Relaxed structures: P21/m NbSe3(10-1) on P63/mmc NiAs(10-10)

1 cell of NbSe3(10-1) on 3 of NiAs(10-10), with [010] along [1-210]; the film is strained by +2.8% and −4.5% in the plane and +0.6% along its normal. The learned potential PET-MAD placed the film on the substrate, for up to three pairs of terminations. DFT then relaxed up to 6 Å on each side of the interface, with the rest of the substrate held and the rest of the film rigid, and the same atoms of each slab alone.

The interface (24 As, 12 Nb, 24 Ni and 36 Se atoms), relaxed in r2SCAN+rVV10:
96
Lattice="3.5935 0 0 0 14.9975 0 0 0 43.2" pbc="T T F"
As 3.593 1.246 6.541
As 3.593 6.245 6.541
As 3.593 11.244 6.541
Ni 1.794 0.036 7.596
Ni 1.798 2.457 7.593
Ni 1.794 5.035 7.596
Ni 1.798 7.456 7.593
Ni 1.794 10.034 7.596
Ni 1.798 12.455 7.593
As 3.592 3.747 8.39
As 3.592 8.747 8.39
As 3.592 13.746 8.39
As 1.797 1.25 9.584
As 1.797 6.249 9.584
As 1.797 11.248 9.584
Ni 0.001 2.506 10.551
Ni 3.592 4.992 10.552
Ni 0.001 7.505 10.551
Ni 3.592 9.992 10.552
Ni 0.001 12.504 10.551
Ni 3.592 14.991 10.552
As 1.797 3.749 11.579
As 1.797 8.748 11.579
As 1.797 13.748 11.579
As 0 1.25 12.616
As 0 6.249 12.616
As 0 11.248 12.616
Ni 1.798 2.479 13.607
Ni 1.796 5.008 13.587
Ni 1.795 12.475 13.614
Ni 1.796 14.983 13.639
Ni 1.796 7.507 13.667
Ni 1.798 10.008 13.661
As 0.001 3.741 14.564
As 3.593 13.691 14.615
As 0.001 8.839 14.694
As 1.798 1.226 15.774
As 1.799 6.225 15.771
As 1.798 11.14 15.855
Ni 0.001 2.513 16.548
Ni 0.001 4.958 16.568
Ni 0.001 7.488 16.569
Ni 0.001 12.476 16.624
Ni 0.002 14.96 16.581
Ni 0.002 9.918 16.958
As 1.797 3.724 17.552
As 1.799 13.768 17.601
As 1.798 8.441 17.755
Se 0.001 11.06 19.241
Se 1.799 1.438 20.249
Se 1.797 4.026 20.422
Se 1.798 13.637 20.433
Se 1.798 6.537 20.629
Se 0.002 9.28 20.961
Nb 1.798 11.158 21.358
Nb 0.001 0.126 21.729
Nb 0 5.159 22.011
Se 0.001 12.496 22.806
Se 0.002 2.63 22.939
Se 0.001 7.538 23.238
Se 1.8 0.142 23.658
Se 1.797 5.055 23.983
Se 1.797 10.107 23.997
Nb 1.799 2.538 24.91
Nb 1.797 7.527 25.19
Nb 0 11.45 25.419
Se 1.797 13.34 25.798
Se 0.003 1.148 26.274
Se 0.003 9.01 26.523
Se 3.593 3.61 26.586
Se 3.592 6.209 26.637
Se 1.799 11.582 27.396
Se 3.593 14.293 29.051
Se 1.798 4.658 29.806
Se 1.797 1.86 29.918
Se 1.797 7.266 29.855
Se 1.798 9.724 30.162
Se 0.002 12.529 30.64
Nb 1.797 14.422 31.028
Nb 0 3.345 31.251
Nb 0 8.339 31.531
Se 0.001 0.768 32.419
Se 0.002 5.835 32.474
Se 3.592 10.72 32.782
Se 1.796 3.366 33.194
Se 1.795 8.253 33.498
Se 1.799 13.334 33.565
Nb 1.799 5.744 34.464
Nb 1.795 10.739 34.727
Nb 3.593 14.679 34.957
Se 1.795 1.586 35.352
Se 0.001 4.342 35.8
Se 0.001 12.221 36.039
Se 0.001 6.861 36.1
Se 3.588 9.414 36.168
Se 1.799 14.798 36.93

The strained slab of P21/m NbSe3(10-1) alone (12 Nb and 36 Se atoms), relaxed in r2SCAN+rVV10:
48
Lattice="3.5935 0 0 0 14.9975 0 0 0 30.72" pbc="T T F"
Se 3.582 11.048 6.607
Se 1.786 1.446 7.43
Se 1.786 4.069 7.442
Se 1.786 13.622 7.512
Se 1.785 6.537 7.739
Se 3.583 9.273 8.166
Nb 1.786 11.185 8.608
Nb 3.582 0.109 8.835
Nb 3.582 5.144 9.119
Se 3.582 12.525 10.007
Se 3.583 2.623 10.068
Se 3.582 7.517 10.379
Se 1.786 0.144 10.787
Se 1.786 5.042 11.097
Se 1.786 10.095 11.154
Nb 1.787 2.533 12.048
Nb 1.786 7.522 12.328
Nb 3.582 11.445 12.557
Se 1.785 13.335 12.936
Se 3.585 1.142 13.412
Se 3.581 3.605 13.724
Se 3.585 9.004 13.66
Se 3.58 6.203 13.774
Se 1.788 11.576 14.534
Se 3.581 14.288 16.189
Se 1.787 4.652 16.944
Se 1.786 7.261 16.993
Se 1.786 1.855 17.056
Se 1.786 9.719 17.3
Se 3.584 12.524 17.778
Nb 1.786 14.417 18.166
Nb 3.582 3.339 18.389
Nb 3.582 8.334 18.668
Se 3.583 0.763 19.557
Se 3.584 5.83 19.611
Se 3.58 10.715 19.919
Se 1.785 3.36 20.331
Se 1.784 8.247 20.636
Se 1.787 13.329 20.702
Nb 1.788 5.738 21.601
Nb 1.784 10.733 21.864
Nb 3.581 14.674 22.095
Se 1.784 1.581 22.49
Se 3.583 4.337 22.938
Se 3.583 6.856 23.238
Se 3.583 12.216 23.176
Se 3.576 9.408 23.306
Se 1.787 14.792 24.068
